Relaxed structures: P21/m HfTe3(001) on P4/nmm LaCuOS(102)

2 cells of HfTe3(001) on 1 of LaCuOS(102), with [010] along [010]; the film is strained by +0.9% and −1.7% in the plane and +0.1% along its normal. The learned potential PET-MAD placed the film on the substrate, for up to three pairs of terminations. DFT then relaxed up to 6 Å on each side of the interface, with the rest of the substrate held and the rest of the film rigid, and the same atoms of each slab alone.

The interface (14 Cu, 8 Hf, 14 La, 14 O, 14 S and 24 Te atoms), relaxed in r2SCAN+rVV10:
88
Lattice="3.9645 0 0 0 11.5979 0 0 0 51.2" pbc="T T F"
O 0 1.165 6.552
Cu 0.004 7.125 7.132
La 3.963 3.402 7.235
S 0.002 9.42 7.151
La 1.979 0.236 7.337
S 1.986 5.981 7.41
O 1.982 2.492 8.018
Cu 1.983 8.502 8.135
O 0 3.828 9.48
Cu 0.002 9.699 9.498
S 0.006 0.429 9.999
La 3.962 6.136 10.076
La 1.981 2.91 10.377
S 1.986 8.666 10.472
O 1.982 5.188 10.925
Cu 1.984 11.006 10.901
Cu 0 0.756 12.368
O 0 6.555 12.368
S 0 3.095 12.894
La 0 8.835 12.95
La 1.982 5.631 13.234
S 1.982 11.371 13.29
Cu 1.982 2.112 13.815
O 1.982 7.911 13.815
Cu 0 3.467 15.262
O 0 9.266 15.262
S 0 5.806 15.787
La 0 11.545 15.843
La 1.982 8.342 16.127
S 1.982 2.483 16.183
Cu 1.982 4.822 16.708
O 1.982 10.621 16.708
O 0 0.378 18.155
Cu 0 6.177 18.155
La 0 2.657 18.736
S 0 8.516 18.68
La 1.982 11.052 19.02
S 1.982 5.194 19.076
O 1.982 1.733 19.602
Cu 1.982 7.532 19.602
O 0 3.114 21.047
Cu 0.002 8.868 21.06
S 0.001 11.199 21.495
La 0 5.367 21.676
La 1.982 2.167 21.908
S 1.983 7.854 21.966
Cu 1.983 10.176 22.458
O 1.982 4.453 22.569
Cu 3.964 11.45 23.864
O 0.001 5.775 24.037
S 3.962 2.24 24.461
La 0 8.083 24.611
S 1.982 10.495 24.768
Cu 1.98 1.173 24.917
La 1.983 4.924 24.868
O 1.983 7.203 25.364
Te 0.007 0.465 27.945
Te 0.007 9.253 27.934
Te 0.009 3.43 27.954
Te 0.006 6.271 28.034
Hf 1.99 10.664 29.641
Hf 1.989 4.842 29.684
Te 1.99 1.954 30.826
Te 1.989 7.756 30.832
Te 0.007 4.851 31.825
Te 0.007 10.65 31.802
Hf 0.007 1.956 33.003
Hf 0.007 7.755 33.003
Te 1.993 0.523 34.639
Te 1.993 6.322 34.639
Te 1.986 3.364 34.672
Te 1.986 9.162 34.672
Te 0.003 4.845 38.033
Te 0.003 10.644 38.033
Te 0.01 1.873 38.095
Te 0.01 7.672 38.095
Hf 1.99 0.437 39.721
Hf 1.99 6.236 39.721
Te 1.989 3.345 40.904
Te 1.989 9.144 40.904
Te 0.008 0.44 41.904
Te 0.008 6.239 41.904
Hf 0.008 3.346 43.084
Hf 0.008 9.145 43.084
Te 1.993 1.929 44.739
Te 1.989 4.757 44.738
Te 1.993 7.728 44.739
Te 1.989 10.556 44.738

The strained slab of P21/m HfTe3(001) alone (8 Hf and 24 Te atoms), relaxed in r2SCAN+rVV10:
32
Lattice="3.9645 0 0 0 11.5979 0 0 0 30.24" pbc="T T F"
Te 0.007 0.447 6.729
Te 0.01 3.457 6.705
Te 0.007 6.246 6.729
Te 0.01 9.256 6.705
Hf 1.991 4.845 8.425
Hf 1.991 10.644 8.425
Te 1.99 1.949 9.596
Te 1.99 7.748 9.596
Te 0.008 4.846 10.585
Te 0.008 10.644 10.585
Hf 0.008 1.949 11.769
Hf 0.008 7.748 11.769
Te 1.993 0.515 13.405
Te 1.987 3.356 13.437
Te 1.993 6.314 13.405
Te 1.987 9.155 13.437
Te 0.004 4.837 16.799
Te 0.004 10.636 16.799
Te 0.011 1.866 16.86
Te 0.011 7.665 16.86
Hf 1.99 0.429 18.486
Hf 1.99 6.228 18.486
Te 1.99 3.338 19.67
Te 1.99 9.137 19.67
Te 0.008 0.432 20.669
Te 0.008 6.231 20.669
Hf 0.009 3.339 21.849
Hf 0.009 9.138 21.849
Te 1.994 1.921 23.504
Te 1.989 4.75 23.503
Te 1.994 7.72 23.504
Te 1.989 10.549 23.503
